Relaxed surfaces of KBi4Ti12Sb8Sn2 (P6/mmm)

Miller indices refer to the conventional cell with roughly a = 5.7 Å, c = 22.8 Å. A slab's termination, or an adsorbate's site, needn't be the most stable one. Unless it was free, the lattice is the bulk crystal's, which may come from another functional.

A (10-11) slab (12 Bi, 3 K, 24 Sb, 6 Sn and 36 Ti atoms), relaxed in r2SCAN+rVV10 with the first 39 atoms held:
81
Lattice="5.7376 0 0 2.8688 23.3619 0 0 0 30.9666" pbc="T T F"
Ti 4.303 17.295 12.015
Ti 7.172 17.295 12.015
Sb 5.738 14.881 12.338
Sn 2.869 7.867 12.506
Ti 5.738 7.874 12.507
Bi 5.738 0.674 12.635
Bi 5.738 19.517 13.347
Sn 2.869 12.324 13.476
Ti 5.738 12.317 13.475
Sb 5.738 5.31 13.644
Ti 1.434 2.897 13.967
Ti 4.303 2.897 13.967
Bi 2.869 0.322 14.254
Sb 2.869 16.755 14.441
Ti 5.738 16.766 14.443
Sb 5.738 9.743 14.609
Ti 1.434 7.346 14.935
Ti 4.303 7.346 14.935
Sb 2.869 4.958 15.263
K 2.869 21.248 15.419
Sb 5.738 14.177 15.574
Ti 4.303 11.789 15.902
Ti 7.172 11.789 15.902
Sb 2.869 9.391 16.228
Ti 2.869 2.368 16.394
Sb 5.738 2.38 16.397
Bi 5.738 18.813 16.584
Ti 4.303 16.238 16.871
Ti 7.172 16.238 16.871
Sb 2.869 13.825 17.193
Ti 2.869 6.817 17.363
Sn 5.738 6.81 17.361
Bi 5.738 22.979 17.49
Bi 2.869 18.461 18.202
Ti 2.869 11.26 18.33
Sn 5.738 11.268 18.331
Sb 2.869 4.253 18.5
Ti 1.434 1.84 18.822
Ti 4.303 1.84 18.822
Bi 2.869 1.842 7.831
Sb 2.869 6.369 8.823
Ti 1.524 3.952 9.231
Ti 4.213 3.952 9.231
Bi 5.738 1.433 9.263
Sb 5.738 17.979 9.706
Sb 2.869 10.8 9.813
Ti 2.869 17.834 9.79
Ti 1.501 8.401 10.114
Ti 4.236 8.401 10.114
Sb 5.738 6.045 10.374
Sb 2.869 15.247 10.517
K 5.738 22.332 10.562
Ti 4.244 12.858 11.11
Ti 7.231 12.858 11.11
Sb 5.738 10.468 11.313
Ti 5.738 3.436 11.532
Sb 2.869 3.39 11.588
Bi 2.869 19.896 11.71
Bi 2.869 22.565 19.099
Sb 5.738 15.709 19.239
Ti 2.869 15.727 19.284
Sb 2.869 8.681 19.554
Ti 1.407 6.27 19.828
Ti 4.331 6.27 19.828
K 5.738 20.145 20.288
Sb 5.738 3.818 20.355
Sb 2.869 13.116 20.475
Ti 1.401 10.763 20.819
Ti 4.337 10.763 20.819
Ti 5.738 1.193 21.043
Sb 2.869 1.147 21.124
Sb 5.738 8.305 21.326
Ti 4.386 15.194 21.589
Ti 7.09 15.194 21.589
Bi 2.869 17.724 21.584
Sn 2.869 5.756 22.186
Ti 5.738 5.768 22.168
Sb 5.738 12.812 22.35
Bi 5.738 17.29 23.018
Sn 2.869 10.165 23.161
Ti 5.738 10.304 23.152

A (10-10) slab (12 Bi, 3 K, 24 Sb, 6 Sn and 36 Ti atoms), relaxed in r2SCAN+rVV10 with the first 36 atoms held:
81
Lattice="5.7376 0 0 0 22.8274 0 0 0 30.4668" pbc="T T F"
K 2.869 0 12.749
Ti 0 4.587 12.749
Sb 2.869 4.598 12.749
Ti 0 9.14 12.749
Sn 2.869 9.133 12.749
Ti 0 13.687 12.749
Sn 2.869 13.695 12.749
Ti 0 18.241 12.749
Sb 2.869 18.229 12.749
Bi 0 2.132 14.405
Sb 0 6.876 14.405
Sb 0 11.414 14.405
Sb 0 15.951 14.405
Bi 0 20.695 14.405
Ti 1.434 4.587 15.233
Ti 4.303 4.587 15.233
Ti 1.434 9.14 15.233
Ti 4.303 9.14 15.233
Ti 1.434 13.687 15.233
Ti 4.303 13.687 15.233
Ti 1.434 18.241 15.233
Ti 4.303 18.241 15.233
Bi 2.869 2.132 16.062
Sb 2.869 6.876 16.062
Sb 2.869 11.414 16.062
Sb 2.869 15.951 16.062
Bi 2.869 20.695 16.062
K 0 0 17.718
Sb 0 4.598 17.718
Ti 2.869 4.587 17.718
Sn 0 9.133 17.718
Ti 2.869 9.14 17.718
Sn 0 13.695 17.718
Ti 2.869 13.687 17.718
Sb 0 18.229 17.718
Ti 2.869 18.241 17.718
Sn 0 9.111 7.802
Ti 2.869 9.112 7.827
Sn 0 13.615 7.788
Ti 2.869 13.741 7.818
Sb 0 4.339 7.895
Ti 2.869 4.373 7.993
K 0 0.152 8.162
Sb 2.869 16.024 9.118
Sb 2.869 6.817 9.187
Sb 2.869 11.415 9.188
Bi 2.869 20.488 9.327
Bi 2.869 2.032 9.497
Ti 1.464 9.118 10.215
Ti 4.274 9.118 10.215
Ti 1.47 13.709 10.204
Ti 4.268 13.709 10.204
Ti 1.448 4.542 10.293
Ti 4.29 4.542 10.293
Ti 1.515 18.177 10.362
Ti 4.223 18.177 10.362
Bi 0 20.634 10.91
Sb 0 6.876 11.029
Sb 0 11.416 11.004
Sb 0 15.933 11.029
Bi 0 2.112 11.173
Sb 2.869 6.904 19.405
Sb 2.869 11.412 19.424
Bi 2.869 20.716 19.394
Sb 2.869 15.925 19.461
Bi 2.869 2.179 19.567
Ti 1.347 4.641 20.12
Ti 4.39 4.641 20.12
Ti 1.367 9.146 20.175
Ti 4.37 9.146 20.175
Ti 1.375 13.688 20.151
Ti 4.363 13.688 20.151
Ti 1.421 18.246 20.192
Ti 4.316 18.246 20.192
Sb 0 6.904 21.039
Sb 0 11.415 20.998
Bi 0 2.288 21.068
Bi 0 20.745 21.06
Sb 0 15.919 21.228
Ti 0 18.304 22.478
Sb 2.869 18.399 22.571

A (10-12) slab (12 Bi, 3 K, 24 Sb, 6 Sn and 36 Ti atoms), relaxed in r2SCAN+rVV10 with the first 54 atoms held:
81
Lattice="5.7376 0 0 0 24.8968 0 0 0 33.6003" pbc="T T F"
Bi 0 24.207 12.336
Sb 0 16.714 12.687
Ti 2.869 16.724 12.691
Sb 0 9.143 13.004
Ti 1.434 11.558 13.152
Ti 4.303 11.558 13.152
Sb 2.869 13.964 13.296
Ti 0 6.397 13.615
Sn 2.869 6.39 13.612
Bi 2.869 23.546 13.855
Ti 1.434 1.23 14.075
Ti 4.303 1.23 14.075
Sb 0 3.66 14.23
K 0 20.93 14.522
Sb 0 13.303 14.815
Ti 1.434 15.733 14.969
Ti 4.303 15.733 14.969
Bi 2.869 18.314 15.19
Ti 0 10.566 15.43
Sn 2.869 10.573 15.433
Sb 2.869 2.999 15.748
Ti 1.434 5.405 15.893
Ti 4.303 5.405 15.893
Sb 0 7.82 16.041
Sb 0 0.249 16.358
Ti 2.869 0.239 16.353
Bi 0 17.653 16.709
Bi 2.869 22.224 16.892
Ti 0 14.741 17.247
Sb 2.869 14.73 17.243
Sb 2.869 7.159 17.559
Ti 1.434 9.574 17.708
Ti 4.303 9.574 17.708
Sb 0 11.981 17.852
Sn 0 4.407 18.168
Ti 2.869 4.414 18.171
Bi 0 21.562 18.41
Ti 1.434 24.144 18.631
Ti 4.303 24.144 18.631
Sb 2.869 1.677 18.786
K 2.869 18.947 19.078
Sb 2.869 11.32 19.371
Ti 1.434 13.749 19.525
Ti 4.303 13.749 19.525
Bi 0 16.331 19.746
Sn 0 8.589 19.989
Ti 2.869 8.583 19.986
Sb 0 1.016 20.304
Ti 1.434 3.422 20.449
Ti 4.303 3.422 20.449
Sb 2.869 5.837 20.597
Ti 0 23.152 20.909
Sb 2.869 23.163 20.914
Bi 2.869 15.67 21.264
Bi 2.869 1.701 7.676
Bi 0 0.931 8.99
Ti 1.532 3.312 9.635
Ti 4.206 3.312 9.635
Sb 2.869 5.755 9.647
K 2.869 23.921 10.145
Sb 0 5.056 11.197
Ti 1.505 7.42 11.368
Ti 4.232 7.42 11.368
Sb 2.869 9.833 11.492
Ti 0 2.238 11.766
Sb 2.869 2.269 11.84
Sb 0 12.779 21.751
Ti 2.869 12.766 21.788
Ti 1.401 7.576 22.313
Ti 4.336 7.576 22.313
Sb 0 5.061 22.359
Sb 2.869 9.957 22.445
Sn 2.869 2.329 22.616
Ti 0 2.395 22.604
Ti 1.351 11.773 23.937
Ti 4.387 11.773 23.937
Sb 0 9.288 24.209
Bi 2.869 14.289 24.409
Sn 2.869 6.544 24.501
Ti 0 6.676 24.522
Bi 0 13.519 25.75

A (10-12) slab (12 Bi, 3 K, 24 Sb, 6 Sn and 36 Ti atoms), relaxed in r2SCAN+rVV10:
81
Lattice="5.7376 0 0 0 24.8968 0 0 0 29.0444" pbc="T T F"
Bi 2.869 1.48 7.881
Sb 2.869 11.152 8.183
Ti 0 18.571 8.228
Sb 2.869 18.739 8.192
Sb 0 15.884 8.449
Ti 1.466 13.46 8.625
Ti 4.272 13.46 8.625
Ti 2.869 8.461 9.018
Sn 0 8.362 9.059
Bi 0 0.78 9.202
Sb 2.869 5.771 9.342
Ti 1.53 3.253 9.698
Ti 4.208 3.253 9.698
K 2.869 23.085 10.078
Sb 2.869 15.246 10.168
Ti 1.415 17.654 10.322
Ti 4.323 17.654 10.322
Bi 0 20.272 10.491
Sn 0 12.526 10.848
Ti 2.869 12.524 10.796
Sb 0 5.023 11.206
Ti 1.468 7.381 11.293
Ti 4.27 7.381 11.293
Sb 2.869 9.798 11.432
Ti 0 2.231 11.866
Sb 2.869 2.247 11.914
Bi 2.869 19.613 12.04
Bi 0 24.255 12.386
Sb 0 16.696 12.634
Ti 2.869 16.691 12.614
Sb 0 9.119 12.961
Ti 1.431 11.532 13.134
Ti 4.306 11.532 13.134
Sb 2.869 13.934 13.232
Ti 0 6.388 13.647
Sn 2.869 6.403 13.635
Bi 2.869 23.544 13.942
Ti 1.444 1.233 14.153
Ti 4.294 1.233 14.153
Sb 0 3.67 14.292
K 0 20.93 14.522
Sb 0 13.293 14.753
Ti 1.444 15.73 14.891
Ti 4.294 15.73 14.891
Bi 2.869 18.316 15.103
Ti 0 10.575 15.397
Sn 2.869 10.56 15.409
Sb 2.869 3.03 15.813
Ti 1.431 5.431 15.91
Ti 4.306 5.431 15.91
Sb 0 7.844 16.084
Sb 0 0.268 16.411
Ti 2.869 0.273 16.43
Bi 0 17.605 16.658
Bi 2.869 22.247 17.004
Sb 2.869 14.716 17.131
Ti 0 14.732 17.178
Sb 2.869 7.165 17.612
Ti 1.468 9.582 17.752
Ti 4.27 9.582 17.752
Sb 0 11.941 17.838
Sn 0 4.437 18.196
Ti 2.869 4.44 18.249
Bi 0 21.588 18.554
Ti 1.415 24.206 18.723
Ti 4.323 24.206 18.723
Sb 2.869 1.717 18.877
K 2.869 18.775 18.967
Ti 1.53 13.71 19.347
Ti 4.208 13.71 19.347
Sb 2.869 11.193 19.702
Bi 0 16.183 19.843
Ti 2.869 8.503 20.026
Sn 0 8.602 19.985
Ti 1.466 3.503 20.419
Ti 4.272 3.503 20.419
Sb 0 1.079 20.595
Ti 0 23.289 20.816
Sb 2.869 5.811 20.861
Sb 2.869 23.121 20.852
Bi 2.869 15.483 21.164

A (20-21) slab (20 Bi, 5 K, 40 Sb, 10 Sn and 60 Ti atoms), relaxed in r2SCAN+rVV10 with the first 66 atoms held:
135
Lattice="5.7376 0 0 2.8688 45.9244 0 0 0 29.9837" pbc="T T F"
Sn 2.869 13.077 12.324
Ti 5.738 13.069 12.323
Ti 4.303 36.031 12.323
Ti 7.172 36.031 12.323
Bi 2.869 43.088 12.258
Sb 5.738 29.171 12.41
Bi 5.738 1.403 12.72
Sb 2.869 17.584 12.815
Ti 5.738 17.596 12.816
Ti 4.303 40.558 12.816
Ti 7.172 40.558 12.816
Sb 5.738 33.682 12.901
Sb 5.738 6.119 13.233
K 2.869 22.156 13.312
Sb 5.738 38.192 13.392
Sb 5.738 10.63 13.724
Ti 1.434 3.753 13.809
Ti 4.303 3.753 13.809
Sb 2.869 26.727 13.81
Ti 5.738 26.716 13.809
Bi 5.738 42.909 13.905
Sb 5.738 15.141 14.215
Ti 1.434 8.28 14.301
Ti 4.303 8.28 14.301
Sn 2.869 31.235 14.301
Ti 5.738 31.242 14.301
Bi 2.869 1.223 14.366
Bi 5.738 19.857 14.728
Ti 1.434 12.8 14.793
Ti 4.303 12.8 14.793
Sn 2.869 35.77 14.794
Ti 5.738 35.763 14.793
Sb 2.869 5.94 14.88
Bi 5.738 24.096 15.19
Ti 1.434 17.327 15.286
Ti 4.303 17.327 15.286
Sb 2.869 40.278 15.285
Ti 5.738 40.289 15.286
Sb 2.869 10.451 15.371
Sb 5.738 28.813 15.703
K 2.869 44.849 15.782
Sb 2.869 14.961 15.862
Sb 5.738 33.323 16.194
Ti 2.869 3.485 16.279
Sb 5.738 3.496 16.28
Ti 4.303 26.447 16.279
Ti 7.172 26.447 16.279
Bi 2.869 19.678 16.375
Sb 5.738 37.834 16.685
Ti 2.869 8.011 16.771
Sn 5.738 8.004 16.77
Bi 2.869 23.917 16.836
Ti 4.303 30.974 16.771
Ti 7.172 30.974 16.771
Bi 5.738 42.551 17.198
Ti 2.869 12.531 17.263
Sn 5.738 12.539 17.264
Sb 2.869 28.633 17.35
Ti 4.303 35.494 17.263
Ti 7.172 35.494 17.263
Bi 2.869 0.865 17.66
Sb 5.738 17.047 17.755
Ti 2.869 17.058 17.756
Sb 2.869 33.144 17.84
Ti 4.303 40.02 17.756
Ti 7.172 40.02 17.756
Bi 2.869 2.03 7.828
Sb 2.869 6.648 8.336
Sb 2.869 11.165 8.809
Ti 1.525 4.283 8.987
Ti 4.213 4.283 8.987
Bi 5.738 1.784 9.296
Sb 2.869 15.658 9.295
Ti 1.502 8.819 9.389
Ti 4.235 8.819 9.389
Bi 2.869 20.269 9.759
Sb 5.738 6.496 9.878
Ti 1.5 13.328 9.882
Ti 4.238 13.328 9.882
Bi 2.869 24.761 10.241
Sb 5.738 10.997 10.384
Ti 1.519 17.821 10.428
Ti 4.219 17.821 10.428
Ti 2.869 40.854 10.548
Sb 5.738 41 10.457
Sb 2.869 29.362 10.789
K 5.738 45.38 10.841
Sb 5.738 15.48 10.874
Ti 5.738 4.032 11.329
Bi 5.738 20.201 11.253
Sb 2.869 33.855 11.298
Sb 2.869 3.989 11.391
Ti 4.219 27.006 11.429
Ti 7.256 27.006 11.429
Sb 2.869 38.355 11.542
Bi 5.738 24.5 11.703
Sn 2.869 8.545 11.833
Ti 5.738 8.552 11.787
Ti 4.237 31.505 11.875
Ti 7.238 31.505 11.875
Sb 2.869 5.587 18.239
K 5.738 21.574 18.233
Ti 2.869 26.149 18.551
Sb 2.869 37.634 18.588
Ti 1.421 3.197 18.733
Ti 4.316 3.197 18.733
Sb 5.738 26.139 18.664
Sb 2.869 10.097 18.751
Bi 2.869 42.412 18.859
Ti 2.869 30.716 19.092
Sb 2.869 14.596 19.221
Sn 5.738 30.715 19.183
Bi 5.738 0.624 19.303
Ti 1.405 7.736 19.29
Ti 4.333 7.736 19.29
Ti 2.869 35.174 19.618
Sn 5.738 35.133 19.669
Ti 1.397 12.294 19.795
Ti 4.34 12.294 19.795
Bi 2.869 19.292 19.834
Sb 5.738 5.345 20.052
Ti 1.358 16.781 20.12
Ti 4.38 16.781 20.12
Ti 2.869 39.906 20.064
Sb 5.738 39.945 20.163
K 5.738 44.348 20.39
Sb 5.738 9.908 20.57
Ti 5.738 2.813 21.018
Sb 2.869 2.773 21.104
Sb 5.738 14.491 21.111
Bi 5.738 19.02 21.312
Sn 2.869 7.456 21.686
Ti 5.738 7.469 21.665
Sn 2.869 11.956 22.19
Ti 5.738 12.084 22.17

A (20-21) slab (20 Bi, 5 K, 40 Sb, 10 Sn and 60 Ti atoms), relaxed in r2SCAN+rVV10 with the first 69 atoms held:
135
Lattice="5.7376 0 0 2.8688 45.9244 0 0 0 30.4756" pbc="T T F"
Sn 2.869 13.077 12.324
Ti 5.738 13.069 12.323
Ti 4.303 36.031 12.323
Ti 7.172 36.031 12.323
Bi 2.869 43.088 12.258
Sb 5.738 29.171 12.41
Bi 5.738 1.403 12.72
Sb 2.869 17.584 12.815
Ti 5.738 17.596 12.816
Ti 4.303 40.558 12.816
Ti 7.172 40.558 12.816
Sb 5.738 33.682 12.901
Sb 5.738 6.119 13.233
K 2.869 22.156 13.312
Sb 5.738 38.192 13.392
Sb 5.738 10.63 13.724
Ti 1.434 3.753 13.809
Ti 4.303 3.753 13.809
Sb 2.869 26.727 13.81
Ti 5.738 26.716 13.809
Bi 5.738 42.909 13.905
Sb 5.738 15.141 14.215
Ti 1.434 8.28 14.301
Ti 4.303 8.28 14.301
Sn 2.869 31.235 14.301
Ti 5.738 31.242 14.301
Bi 2.869 1.223 14.366
Bi 5.738 19.857 14.728
Ti 1.434 12.8 14.793
Ti 4.303 12.8 14.793
Sn 2.869 35.77 14.794
Ti 5.738 35.763 14.793
Sb 2.869 5.94 14.88
Bi 5.738 24.096 15.19
Ti 1.434 17.327 15.286
Ti 4.303 17.327 15.286
Sb 2.869 40.278 15.285
Ti 5.738 40.289 15.286
Sb 2.869 10.451 15.371
Sb 5.738 28.813 15.703
K 2.869 44.849 15.782
Sb 2.869 14.961 15.862
Sb 5.738 33.323 16.194
Ti 2.869 3.485 16.279
Sb 5.738 3.496 16.28
Ti 4.303 26.447 16.279
Ti 7.172 26.447 16.279
Bi 2.869 19.678 16.375
Sb 5.738 37.834 16.685
Ti 2.869 8.011 16.771
Sn 5.738 8.004 16.77
Bi 2.869 23.917 16.836
Ti 4.303 30.974 16.771
Ti 7.172 30.974 16.771
Bi 5.738 42.551 17.198
Ti 2.869 12.531 17.263
Sn 5.738 12.539 17.264
Sb 2.869 28.633 17.35
Ti 4.303 35.494 17.263
Ti 7.172 35.494 17.263
Bi 2.869 0.865 17.66
Sb 5.738 17.047 17.755
Ti 2.869 17.058 17.756
Sb 2.869 33.144 17.84
Ti 4.303 40.02 17.756
Ti 7.172 40.02 17.756
Sb 2.869 5.582 18.173
K 5.738 21.618 18.252
Sb 2.869 37.655 18.331
Bi 2.869 2.054 7.81
Sb 2.869 6.659 8.327
Sb 2.869 11.167 8.803
K 5.738 22.634 8.799
Ti 1.525 4.297 8.985
Ti 4.213 4.297 8.985
Sb 2.869 15.644 9.24
Bi 5.738 1.8 9.279
Ti 1.501 8.823 9.389
Ti 4.237 8.823 9.389
Bi 2.869 20.191 9.676
Sb 5.738 6.502 9.888
Ti 1.501 13.33 9.877
Ti 4.237 13.33 9.877
Bi 2.869 24.819 10.201
Sb 5.738 11 10.384
Ti 1.52 17.781 10.416
Ti 4.217 17.781 10.416
Sb 2.869 29.375 10.773
Sb 5.738 15.469 10.897
K 5.738 45.552 10.932
Ti 5.738 4.034 11.329
Bi 5.738 20.142 11.275
Sb 2.869 33.864 11.313
Sb 2.869 3.996 11.39
Ti 4.22 27.026 11.426
Ti 7.255 27.026 11.426
Bi 5.738 24.536 11.746
Sn 2.869 8.547 11.834
Ti 5.738 8.557 11.791
Sb 2.869 38.371 11.793
Ti 4.238 31.509 11.876
Ti 7.237 31.509 11.876
Ti 2.869 26.149 18.552
Ti 1.423 3.2 18.722
Ti 4.314 3.2 18.722
Sb 2.869 10.085 18.74
Sb 5.738 26.14 18.666
Bi 2.869 42.39 18.924
Ti 2.869 30.716 19.091
Sb 2.869 14.601 19.218
Sn 5.738 30.715 19.184
Bi 5.738 0.591 19.287
Ti 1.405 7.719 19.283
Ti 4.332 7.719 19.283
Bi 2.869 19.383 19.643
Ti 2.869 35.243 19.585
Sn 5.738 35.229 19.673
Ti 1.405 12.28 19.784
Ti 4.333 12.28 19.784
Ti 2.869 39.818 20.041
Sb 5.738 5.325 20.052
Sb 5.738 39.803 20.132
Ti 1.426 16.856 20.201
Ti 4.311 16.856 20.201
Sb 5.738 9.889 20.565
Ti 5.738 2.78 20.996
Sb 5.738 14.47 21.045
Sb 2.869 2.758 21.062
Bi 5.738 19.274 21.306
Sn 2.869 7.439 21.678
Ti 5.738 7.446 21.659
Sn 2.869 12.049 22.184
Ti 5.738 12.046 22.158
Ti 5.738 16.768 22.5
Sb 2.869 16.763 22.584

A (10-10) slab (12 Bi, 3 K, 24 Sb, 6 Sn and 36 Ti atoms), relaxed in r2SCAN+rVV10 with the first 27 atoms held:
81
Lattice="5.7376 0 0 0 22.8274 0 0 0 28.8105" pbc="T T F"
Bi 0 2.132 12.749
Sb 0 6.876 12.749
Sb 0 11.414 12.749
Sb 0 15.951 12.749
Bi 0 20.695 12.749
Ti 1.434 4.587 13.577
Ti 4.303 4.587 13.577
Ti 1.434 9.14 13.577
Ti 4.303 9.14 13.577
Ti 1.434 13.687 13.577
Ti 4.303 13.687 13.577
Ti 1.434 18.241 13.577
Ti 4.303 18.241 13.577
Bi 2.869 2.132 14.405
Sb 2.869 6.876 14.405
Sb 2.869 11.414 14.405
Sb 2.869 15.951 14.405
Bi 2.869 20.695 14.405
K 0 0 16.062
Sb 0 4.598 16.062
Ti 2.869 4.587 16.062
Sn 0 9.133 16.062
Ti 2.869 9.14 16.062
Sn 0 13.695 16.062
Ti 2.869 13.687 16.062
Sb 0 18.229 16.062
Ti 2.869 18.241 16.062
Bi 2.869 2.262 7.766
Sb 2.869 6.886 7.801
Sb 2.869 11.414 7.799
Sb 2.869 15.941 7.801
Bi 2.869 20.566 7.766
Ti 1.501 9.144 8.631
Ti 4.236 9.144 8.631
Ti 1.501 13.684 8.631
Ti 4.236 13.684 8.631
Ti 1.527 4.618 8.716
Ti 4.211 4.618 8.716
Ti 1.527 18.21 8.716
Ti 4.211 18.21 8.716
Bi 0 2.164 9.268
Bi 0 20.664 9.268
Sb 0 6.898 9.389
Sb 0 11.414 9.37
Sb 0 15.93 9.389
K 2.869 0 10.965
Ti 0 4.598 11.081
Sb 2.869 4.559 11.142
Ti 0 9.147 11.052
Sn 2.869 9.139 11.093
Ti 0 13.681 11.052
Sn 2.869 13.689 11.093
Ti 0 18.229 11.081
Sb 2.869 18.268 11.142
Bi 2.869 2.114 17.658
Bi 2.869 20.713 17.658
Sb 2.869 6.88 17.781
Sb 2.869 11.414 17.797
Sb 2.869 15.948 17.781
Ti 1.423 4.549 18.522
Ti 4.315 4.549 18.522
Ti 1.423 18.278 18.522
Ti 4.315 18.278 18.522
Ti 1.404 9.124 18.597
Ti 4.334 9.124 18.597
Ti 1.404 13.703 18.597
Ti 4.334 13.703 18.597
Bi 0 2.049 19.34
Bi 0 20.779 19.34
Sb 0 6.822 19.611
Sb 0 11.414 19.633
Sb 0 16.005 19.611
K 2.869 0 20.664
Ti 0 4.396 20.829
Ti 0 18.431 20.829
Sb 2.869 4.363 20.921
Sb 2.869 18.464 20.921
Ti 0 9.104 20.985
Sn 2.869 9.101 21.009
Ti 0 13.723 20.985
Sn 2.869 13.726 21.009

A (11-24) slab (16 Bi, 4 K, 32 Sb, 8 Sn and 48 Ti atoms), relaxed in r2SCAN+rVV10 with the first 42 atoms held:
108
Lattice="9.9378 0 0 0 25.5494 0 0 0 25.2984" pbc="T T F"
Sb 1.656 12.963 10.842
Sb 8.282 12.963 10.842
Ti 0 0.233 10.865
Sb 4.969 0.243 10.87
Ti 2.484 10.296 11.107
Ti 7.453 10.296 11.107
Sb 3.313 7.621 11.368
Sb 6.625 7.621 11.368
K 0 20.395 11.368
Ti 2.484 4.945 11.628
Ti 7.453 4.945 11.628
Sb 1.656 2.278 11.893
Sb 8.282 2.278 11.893
Ti 0 15.009 11.871
Sb 4.969 14.998 11.865
Ti 2.484 25.138 12.146
Ti 7.453 25.138 12.146
Bi 3.313 22.3 12.325
Bi 6.625 22.3 12.325
Sn 0 9.659 12.392
Ti 4.969 9.652 12.389
Ti 0 4.301 12.91
Sn 4.969 4.294 12.906
Bi 1.656 17.202 12.973
Bi 8.282 17.202 12.973
Ti 2.484 14.365 13.152
Ti 7.453 14.365 13.152
Sb 3.313 11.675 13.406
Sb 6.625 11.675 13.406
Sb 0 24.504 13.433
Ti 4.969 24.494 13.428
Ti 2.484 9.008 13.67
Ti 7.453 9.008 13.67
Sb 1.656 6.332 13.931
Sb 8.282 6.332 13.931
K 4.969 19.107 13.931
Ti 2.484 3.657 14.191
Ti 7.453 3.657 14.191
Sb 0 13.71 14.429
Ti 4.969 13.72 14.434
Sb 3.313 0.99 14.456
Sb 6.625 0.99 14.456
Sn 4.969 7.15 7.944
Sb 3.359 14.465 7.877
Sb 6.578 14.465 7.877
Bi 1.574 19.63 7.891
Bi 8.364 19.63 7.891
Ti 2.226 16.88 8.093
Ti 7.712 16.88 8.093
Sb 0 1.303 8.337
Sb 1.9 9.288 8.399
Sb 8.038 9.288 8.399
Ti 2.714 11.845 8.657
Ti 7.224 11.845 8.657
Sb 3.05 3.879 8.916
Sb 6.888 3.879 8.916
Ti 2.424 6.524 8.996
Ti 7.514 6.524 8.996
K 4.969 21.824 8.972
Sb 0 16.027 9.344
Ti 4.969 16.326 9.271
Ti 2.461 1.075 9.574
Ti 7.477 1.075 9.574
Bi 1.738 23.799 9.647
Bi 8.199 23.799 9.647
Ti 0 10.959 9.742
Sn 4.969 10.966 9.939
Ti 0 8.167 10.116
Sn 0 5.418 10.265
Ti 4.969 5.6 10.257
Bi 3.247 18.531 10.257
Bi 6.691 18.531 10.257
Ti 2.507 15.609 10.509
Ti 7.431 15.609 10.509
Ti 4.969 2.885 10.624
Ti 0 11.068 14.675
Ti 2.462 23.893 14.789
Ti 7.475 23.893 14.789
Ti 0 8.353 15.041
Sn 4.969 8.535 15.034
Bi 1.722 20.971 15.042
Bi 8.216 20.971 15.042
Ti 4.969 5.786 15.183
Sn 0 2.987 15.359
Ti 4.969 2.994 15.556
Ti 2.508 12.878 15.724
Ti 7.43 12.878 15.724
Bi 3.231 15.703 15.651
Bi 6.707 15.703 15.651
Ti 0 23.176 16.027
Sb 4.969 23.476 15.954
Ti 2.545 7.429 16.302
Ti 7.393 7.429 16.302
K 0 17.678 16.326
Sb 1.919 10.074 16.382
Sb 8.018 10.074 16.382
Ti 2.255 2.108 16.641
Ti 7.683 2.108 16.641
Sb 3.069 4.665 16.899
Sb 6.869 4.665 16.899
Sb 4.969 12.65 16.961
Ti 2.743 22.623 17.205
Ti 7.195 22.623 17.205
Sn 0 6.803 17.354
Bi 3.395 19.872 17.407
Bi 6.543 19.872 17.407
Sb 1.61 25.037 17.421
Sb 8.328 25.037 17.421
